Relaxed surfaces of La2MgTiO6 (P21/c)

Miller indices refer to the conventional cell with roughly a = 5.5 Å, b = 5.6 Å, c = 9.6 Å, beta = 125.2°. A slab's termination, or an adsorbate's site, needn't be the most stable one. Unless it was free, the lattice is the bulk crystal's, which may come from another functional.

A (010) slab (8 La, 4 Mg, 24 O and 4 Ti atoms), relaxed in r2SCAN:
40
Lattice="5.5583 0 0 -0.0116 7.8648 0 0 0 26.4938" pbc="T T F"
O 4.443 0.099 8.107
O 4.698 3.833 8.103
O 2.36 1.892 8.837
La 5.399 5.843 8.871
La 5.548 2.001 9.143
Mg 2.915 3.849 9.073
O 3.005 5.947 9.146
Ti 2.92 0.107 9.155
O 1.161 7.602 10.059
O 1.133 4.184 10.24
O 3.845 0.341 10.71
O 3.94 3.618 10.783
La 2.667 5.874 11.61
Mg 0.009 0.021 11.794
O 0.39 2.02 11.758
Ti 5.543 3.894 11.822
O 5.127 5.854 11.852
La 2.769 2.003 12.152
O 1.536 4.236 12.991
O 1.629 7.567 13.028
O 4.321 0.304 13.503
O 4.414 3.634 13.466
La 5.542 5.936 14.342
O 2.354 1.922 14.641
Mg 2.782 3.953 14.7
O 3.164 5.953 14.736
Ti 2.758 7.826 14.672
La 5.452 1.942 14.884
O 1.155 7.551 15.711
O 1.06 4.273 15.784
O 3.917 0.251 16.254
O 3.946 3.669 16.435
O 0.232 2.014 17.348
Ti 0.135 4.04 17.338
La 2.763 5.933 17.35
Mg 0.13 7.782 17.421
La 2.626 1.911 17.623
O 5.134 5.824 17.657
O 1.658 4.032 18.387
O 1.913 7.765 18.39

A (10-1) slab (8 La, 4 Mg, 24 O and 4 Ti atoms), relaxed in r2SCAN:
40
Lattice="5.5882 0 0 0 7.8648 0 0 0 26.4561" pbc="T T F"
O 2.004 7.819 8.136
O 1.747 3.974 8.155
O 5.321 2.053 8.661
Mg 0.192 0.052 9.05
La 2.805 1.917 9
La 2.863 5.923 9.004
Ti 0.167 3.839 9.133
O 5.469 5.823 9.174
O 4.007 3.778 10.176
O 4.001 0.17 10.319
O 1.079 3.61 10.696
O 1.18 0.347 10.765
O 2.554 5.958 11.377
La 5.347 1.941 11.845
Mg 2.767 3.963 11.82
La 0.054 5.913 11.787
Ti 2.747 7.836 11.842
O 2.89 1.918 12.225
O 4.308 7.513 13.002
O 4.395 4.267 13.05
O 1.601 7.543 13.406
O 1.514 4.297 13.454
O 0.095 2.027 14.231
La 2.553 2.004 14.611
Ti 5.541 3.973 14.614
Mg 5.562 7.847 14.636
La 2.848 5.897 14.669
O 5.348 5.852 15.079
O 3.974 3.598 15.691
O 3.873 0.335 15.76
O 1.206 3.774 16.137
O 1.213 0.167 16.28
Ti 2.961 0.106 17.323
O 2.674 5.987 17.282
Mg 2.986 3.893 17.406
La 0.011 2.027 17.456
La 0.068 5.886 17.452
O 2.527 1.892 17.795
O 4.798 3.991 18.32
O 4.541 7.835 18.301
